Relaxed point defects in TiTa2C2 (C2/c)

Each is one defect in a periodic cell, named by the atoms that it adds and removes. Nearby atoms may have rearranged, and its site needn't be the most stable one. Unless it was free, the lattice is the bulk crystal's, which may come from another functional.

One interstitial Be atom (BeC28Ta28Ti14), relaxed in r2SCAN with the lattice free:
71
Lattice="-0.0093 -9.3751 0.0009 8.966 0.0083 5.0302 -0.8935 -4.6894 10.1431" pbc="T T T"
C 0.428 -10.156 2.534
C 3.137 -8.586 2.501
C 3.112 -5.487 2.503
C 0.462 -3.909 2.52
Ti 4.034 -10.015 3.777
Ta 1.341 -8.711 3.791
Ta 4.025 -7.053 3.777
Ti 1.342 -5.354 3.788
Ta 4.031 -4.047 3.78
Ta 1.349 -2.369 3.775
C 4.914 -8.576 5.047
C 4.941 -5.48 5.038
C 7.624 -3.91 5.028
Be 4.933 -2.341 5.042
C 7.655 -0.757 5.014
C 2.232 -10.147 5.056
C -0.425 -5.465 5.057
C 2.21 -3.924 5.069
Ta 0.434 -10.032 6.33
Ta 5.825 -10.01 6.305
Ti 3.12 -8.698 6.329
Ti 8.513 -8.703 6.297
Ta 0.444 -7.009 6.336
Ta 5.831 -7.004 6.308
Ta 3.125 -5.369 6.33
Ta 8.515 -5.346 6.294
Ti 0.441 -4.037 6.328
Ti 5.822 -4.042 6.308
Ta 3.116 -2.324 6.334
Ta 8.516 -2.313 6.308
C 4.003 -10.14 7.602
C 1.357 -8.598 7.588
C 6.744 -8.57 7.582
C 1.33 -5.469 7.603
C 6.719 -5.471 7.583
C 4.034 -3.918 7.591
Ti 7.615 -10.021 8.827
Ta 4.927 -8.701 8.845
Ta 7.636 -7.042 8.846
Ti 4.935 -5.354 8.846
Ta 7.619 -4.02 8.826
Ta -0.447 -11.746 8.861
Ta 4.939 -11.738 8.851
Ti 2.236 -10.033 8.868
Ta -0.438 -8.723 8.868
Ta 2.237 -7.057 8.863
Ti -0.435 -5.342 8.868
Ta 2.241 -4.034 8.867
C 0.422 -13.29 10.141
C 0.456 -10.156 10.125
C 5.84 -10.146 10.099
C 3.123 -8.6 10.128
C 8.506 -8.59 10.102
C 3.155 -5.467 10.113
C 5.817 -3.905 10.114
Ta 1.326 -11.704 11.381
Ta 6.725 -11.689 11.365
Ta 4.035 -10.045 11.382
Ti 1.347 -8.725 11.401
Ti 6.727 -8.714 11.36
Ta 4.023 -7.008 11.376
Ta 1.353 -5.352 11.401
Ta 6.73 -5.338 11.36
Ti 4.037 -4.018 11.381
C 7.605 -10.149 12.639
C 4.959 -8.606 12.625
C 4.937 -5.453 12.636
C 7.642 -3.902 12.624
Ta 5.837 -13.377 13.898
Ti 5.842 -10.048 13.899
Ta 5.855 -7.048 13.893
